Relaxed point defects in SrLaGa4 (P6/mmm)

Each is one defect in a periodic cell, named by the atoms that it adds and removes. Nearby atoms may have rearranged, and its site needn't be the most stable one. Unless it was free, the lattice is the bulk crystal's, which may come from another functional.

One interstitial N atom (Ga32La8NSr8), relaxed in r2SCAN with the lattice free:
49
Lattice="4.3193 7.4813 0 4.3193 -7.4813 0 0 0 -18.4676" pbc="T T T"
Sr 2.171 3.725 -18.461
Sr 6.472 3.725 -18.461
Sr 4.322 7.45 -18.461
Ga 4.322 -2.457 -16.21
Ga 2.212 1.197 -16.21
Ga 6.431 1.197 -16.21
Ga 4.322 4.966 -16.117
Ga 4.322 -5.009 -15.984
Ga 2.156 -1.272 -15.966
Ga 6.487 -1.272 -15.966
Ga 4.322 2.48 -15.966
La 4.322 -7.382 -13.833
N 4.322 -5.009 -13.833
La 2.266 -3.822 -13.833
La 6.377 -3.822 -13.833
La 4.322 -0.021 -13.833
Ga 4.322 -5.009 -11.682
Ga 2.156 -1.272 -11.7
Ga 6.488 -1.272 -11.7
Ga 4.322 2.48 -11.7
Ga 4.322 -2.457 -11.456
Ga 2.212 1.197 -11.456
Ga 6.431 1.197 -11.456
Ga 4.322 4.966 -11.549
Sr 2.171 3.725 -9.205
Sr 6.472 3.725 -9.205
Sr 4.322 7.45 -9.205
Sr 4.322 -0.021 -9.149
Ga 4.322 -5.009 -6.816
Ga 4.322 -2.518 -6.784
Ga 2.159 -1.27 -6.752
Ga 6.484 -1.27 -6.752
Ga 2.159 1.227 -6.784
Ga 6.484 1.227 -6.784
Ga 4.322 2.476 -6.752
Ga 4.322 4.966 -6.797
La 4.322 -0.021 -4.599
La 2.156 3.716 -4.599
La 6.487 3.716 -4.599
La 4.322 7.467 -4.599
Ga 4.322 -5.009 -2.382
Ga 4.322 -2.518 -2.414
Ga 2.159 -1.27 -2.446
Ga 6.484 -1.27 -2.446
Ga 2.159 1.227 -2.414
Ga 6.484 1.227 -2.414
Ga 4.322 2.476 -2.446
Ga 4.322 4.966 -2.402
Sr 4.322 -0.021 -0.049

One interstitial C atom (CGa48La12Sr12), relaxed in r2SCAN with the lattice free:
73
Lattice="0 0 9.2143 12.9559 7.4801 0 -12.9559 7.4801 0" pbc="T T T"
Ga 0.002 5.034 2.196
Ga -10.747 8.691 2.196
Ga 10.751 8.691 2.196
Ga -4.316 4.978 2.363
Ga 4.319 4.978 2.363
Ga -6.462 6.217 2.442
Ga -2.154 6.232 2.446
Ga 2.157 6.232 2.446
Ga 6.465 6.217 2.442
Ga -6.465 8.713 2.414
Ga -2.158 8.731 2.414
Ga 2.161 8.731 2.414
Ga 6.468 8.713 2.414
Ga -8.631 9.959 2.446
Ga -4.317 9.965 2.423
Ga 0.002 9.982 2.442
Ga 4.32 9.965 2.423
Ga 8.635 9.959 2.446
Ga -4.328 12.452 2.414
Ga 0.002 12.461 2.363
Ga 4.331 12.452 2.414
Ga -2.165 13.705 2.446
Ga 2.169 13.705 2.446
Ga 0.002 2.485 2.477
La 0.002 0.026 4.594
C 0.002 2.485 4.594
La -2.129 3.715 4.594
La 2.132 3.715 4.594
La -8.616 7.461 4.594
La -4.309 7.47 4.594
La 0.002 7.495 4.594
La 4.312 7.47 4.594
La 8.619 7.461 4.594
La -6.482 11.207 4.594
La -2.16 11.22 4.594
La 2.163 11.22 4.594
La 6.486 11.207 4.594
Ga 0.002 2.485 6.711
Ga -6.462 6.217 6.745
Ga -2.154 6.232 6.742
Ga 2.157 6.232 6.742
Ga 6.465 6.217 6.745
Ga -8.631 9.959 6.742
Ga 0.002 9.982 6.745
Ga 8.635 9.959 6.742
Ga -2.165 13.705 6.742
Ga 2.169 13.705 6.742
Ga -4.316 4.978 6.825
Ga 4.319 4.978 6.825
Ga -6.465 8.713 6.773
Ga -2.158 8.731 6.773
Ga 2.161 8.731 6.773
Ga 6.468 8.713 6.773
Ga -4.317 9.965 6.764
Ga 4.32 9.965 6.764
Ga -4.328 12.452 6.773
Ga 0.002 12.461 6.825
Ga 4.331 12.452 6.773
Ga 0.002 5.034 6.991
Ga -10.747 8.691 6.991
Ga 10.751 8.691 6.991
Sr -2.182 3.746 9.201
Sr 2.185 3.746 9.201
Sr -8.563 7.43 9.201
Sr 8.566 7.43 9.201
Sr -4.305 7.478 9.201
Sr 4.308 7.478 9.201
Sr 0.002 7.556 9.201
Sr -6.478 11.199 9.201
Sr -2.169 11.22 9.201
Sr 2.172 11.22 9.201
Sr 6.481 11.199 9.201
Sr 0.002 14.924 9.201

One interstitial F atom (FGa48La12Sr12), relaxed in r2SCAN with the lattice free:
73
Lattice="0 0 9.234 12.9575 7.481 0 -12.9575 7.481 0" pbc="T T T"
Sr 0.002 0.13 0.017
F 0.002 2.506 0.017
Sr -6.465 3.747 0.017
Sr -2.056 3.694 0.017
Sr 2.059 3.694 0.017
Sr 6.469 3.747 0.017
Sr -8.639 7.495 0.017
Sr -4.306 7.486 0.017
Sr 0.002 7.491 0.017
Sr 4.31 7.486 0.017
Sr 8.642 7.495 0.017
Sr -2.157 11.247 0.017
Sr 2.161 11.247 0.017
Ga -4.323 2.499 2.429
Ga 4.326 2.499 2.429
Ga -8.632 4.998 2.443
Ga -4.325 5.004 2.426
Ga 4.328 5.004 2.426
Ga 8.635 4.998 2.443
Ga -10.787 6.246 2.429
Ga -6.472 6.244 2.426
Ga 6.475 6.244 2.426
Ga 10.79 6.246 2.429
Ga -2.154 6.255 2.429
Ga 2.157 6.255 2.429
Ga -6.473 8.738 2.443
Ga -2.158 8.746 2.443
Ga 2.161 8.746 2.443
Ga 6.476 8.738 2.443
Ga -4.318 9.987 2.447
Ga 0.002 9.993 2.426
Ga 4.321 9.987 2.447
Ga 0.002 12.472 2.426
Ga 0.002 5.039 2.566
Ga -10.762 8.721 2.566
Ga 10.765 8.721 2.566
Ga 0.002 2.506 2.948
La -6.487 3.75 4.634
La 6.49 3.75 4.634
La -2.255 3.809 4.634
La 2.258 3.809 4.634
La -8.576 7.458 4.634
La -4.32 7.503 4.634
La 4.323 7.503 4.634
La 8.579 7.458 4.634
La 0.002 7.564 4.634
La -2.165 11.227 4.634
La 2.169 11.227 4.634
La 0.002 14.862 4.634
Ga 0.002 2.506 6.321
Ga 0.002 5.039 6.702
Ga -10.762 8.721 6.702
Ga 10.765 8.721 6.702
Ga -4.323 2.499 6.84
Ga 4.326 2.499 6.84
Ga -8.632 4.998 6.825
Ga -4.325 5.004 6.842
Ga 4.328 5.004 6.842
Ga 8.635 4.998 6.825
Ga -10.787 6.246 6.84
Ga -6.472 6.244 6.843
Ga 6.475 6.244 6.843
Ga 10.79 6.246 6.84
Ga -2.154 6.255 6.84
Ga 2.157 6.255 6.84
Ga -6.473 8.738 6.825
Ga -2.158 8.746 6.825
Ga 2.161 8.746 6.825
Ga 6.476 8.738 6.825
Ga -4.318 9.987 6.821
Ga 0.002 9.993 6.843
Ga 4.321 9.987 6.821
Ga 0.002 12.472 6.842

One interstitial O atom (Ga48La12OSr12), relaxed in r2SCAN with the lattice free:
73
Lattice="0 0 9.2443 12.9416 7.4718 0 -12.9416 7.4718 0" pbc="T T T"
Sr 2.147 3.815 0.014
Sr -8.562 7.42 0.014
Sr -0.086 14.892 0.014
Ga -0.091 2.529 2.195
Ga -10.795 8.709 2.172
Ga -8.557 10.001 2.195
Ga 2.147 13.597 2.195
Ga -4.334 4.979 2.441
Ga -0.016 4.978 2.441
Ga 4.309 4.978 2.441
Ga -6.483 6.22 2.406
Ga -2.179 6.226 2.438
Ga 2.147 6.216 2.406
Ga 6.473 6.226 2.438
Ga -6.474 8.712 2.441
Ga -2.167 8.709 2.42
Ga 2.147 8.698 2.441
Ga 6.461 8.709 2.42
Ga 10.768 8.712 2.441
Ga -0.011 9.94 2.438
Ga 4.304 9.94 2.438
Ga -4.311 9.961 2.438
Ga 8.605 9.961 2.438
Ga -0.011 12.438 2.441
Ga 4.304 12.438 2.441
Ga -4.315 12.45 2.441
Ga -2.165 13.691 2.406
O -10.795 8.709 4.204
La 2.147 3.562 4.584
La -2.166 3.727 4.617
La -0.008 7.445 4.607
La 4.302 7.445 4.607
La -12.808 7.547 4.584
La -8.782 7.547 4.584
La -4.342 7.472 4.607
La 8.635 7.472 4.607
La -6.482 11.199 4.617
La -2.151 11.211 4.607
La 2.147 11.201 4.617
La 6.445 11.211 4.607
Ga -4.338 4.981 6.769
Ga -0.006 4.965 6.781
Ga 4.299 4.965 6.781
Ga -6.494 6.226 6.793
Ga -2.171 6.223 6.779
Ga 2.147 6.204 6.793
Ga 6.464 6.223 6.779
Ga -6.49 8.709 6.781
Ga -2.167 8.709 6.795
Ga 2.147 8.693 6.769
Ga 6.461 8.709 6.795
Ga 10.783 8.709 6.781
Ga -0.012 9.949 6.779
Ga 4.306 9.949 6.779
Ga -4.318 9.956 6.779
Ga 8.612 9.956 6.779
Ga -4.311 12.453 6.769
Ga -0.006 12.453 6.781
Ga 4.299 12.453 6.781
Ga -2.155 13.698 6.793
Ga -0.011 2.483 6.946
Ga -8.637 9.955 6.946
Ga 2.147 13.689 6.946
Ga -10.795 8.709 7.224
Sr -2.23 3.764 9.201
Sr -4.316 7.469 9.228
Sr -0.019 7.468 9.228
Sr 4.312 7.468 9.228
Sr 8.61 7.469 9.228
Sr 2.147 11.128 9.201
Sr -6.418 11.236 9.201
Sr -2.166 11.191 9.228
Sr 6.46 11.19 9.228

One interstitial B atom (BGa48La12Sr12), relaxed in r2SCAN with the lattice free:
73
Lattice="0 0 9.2618 12.9102 7.4537 0 -12.9102 7.4537 0" pbc="T T T"
Sr -2.118 3.707 0.019
Sr -6.485 11.16 0.019
Sr 2.154 11.215 0.019
Ga -10.757 8.694 1.213
Ga 0.188 2.375 2.45
Ga -4.266 2.469 2.423
Ga -4.289 4.96 2.45
Ga -6.435 6.199 2.444
Ga -2.121 6.185 2.423
Ga 2.154 6.231 2.444
Ga 6.428 6.185 2.423
Ga -10.757 6.424 2.45
Ga -2.15 8.694 2.422
Ga 2.154 8.709 2.45
Ga 6.457 8.694 2.422
Ga -8.791 9.829 2.45
Ga -4.337 9.923 2.423
Ga 0.008 9.974 2.423
Ga 4.299 9.974 2.423
Ga -4.314 12.414 2.45
Ga -2.169 13.652 2.444
Ga -2.097 1.218 2.482
Ga 0.047 4.933 2.482
Ga 4.26 4.933 2.482
Ga -8.612 5.024 2.482
Ga -6.506 8.672 2.482
Ga 0.009 12.478 2.482
B -10.757 8.694 3.388
La -2.125 3.711 4.598
La -4.295 7.45 4.62
La 8.602 7.45 4.62
La 0 7.458 4.62
La 4.307 7.458 4.62
La -6.478 11.164 4.598
La -2.155 11.174 4.62
La 2.154 11.207 4.598
La 6.462 11.174 4.62
La 2.154 3.694 4.673
La -12.881 7.467 4.673
La -8.632 7.467 4.673
Ga -4.303 2.485 6.806
Ga -0.019 2.495 6.837
Ga -4.287 4.959 6.816
Ga -0.009 4.978 6.828
Ga 4.316 4.978 6.828
Ga -6.429 6.195 6.792
Ga -2.153 6.21 6.806
Ga 2.154 6.238 6.792
Ga 6.46 6.21 6.806
Ga -6.439 8.698 6.828
Ga -2.15 8.694 6.815
Ga 2.154 8.711 6.816
Ga 6.457 8.694 6.815
Ga 10.746 8.698 6.828
Ga -8.584 9.949 6.837
Ga -4.3 9.939 6.806
Ga 0.003 9.934 6.806
Ga 4.304 9.934 6.806
Ga -4.316 12.413 6.816
Ga -0.002 12.407 6.828
Ga 4.309 12.407 6.828
Ga -2.174 13.649 6.792
Ga 2.154 13.639 6.837
Ga -10.757 8.694 7.044
Sr 2.154 3.954 9.175
Sr -8.407 7.337 9.175
Sr -0.197 14.791 9.175
Sr -4.277 7.445 9.252
Sr 8.584 7.445 9.252
Sr -0.005 7.476 9.252
Sr 4.312 7.476 9.252
Sr -2.168 11.161 9.252
Sr 6.475 11.161 9.252
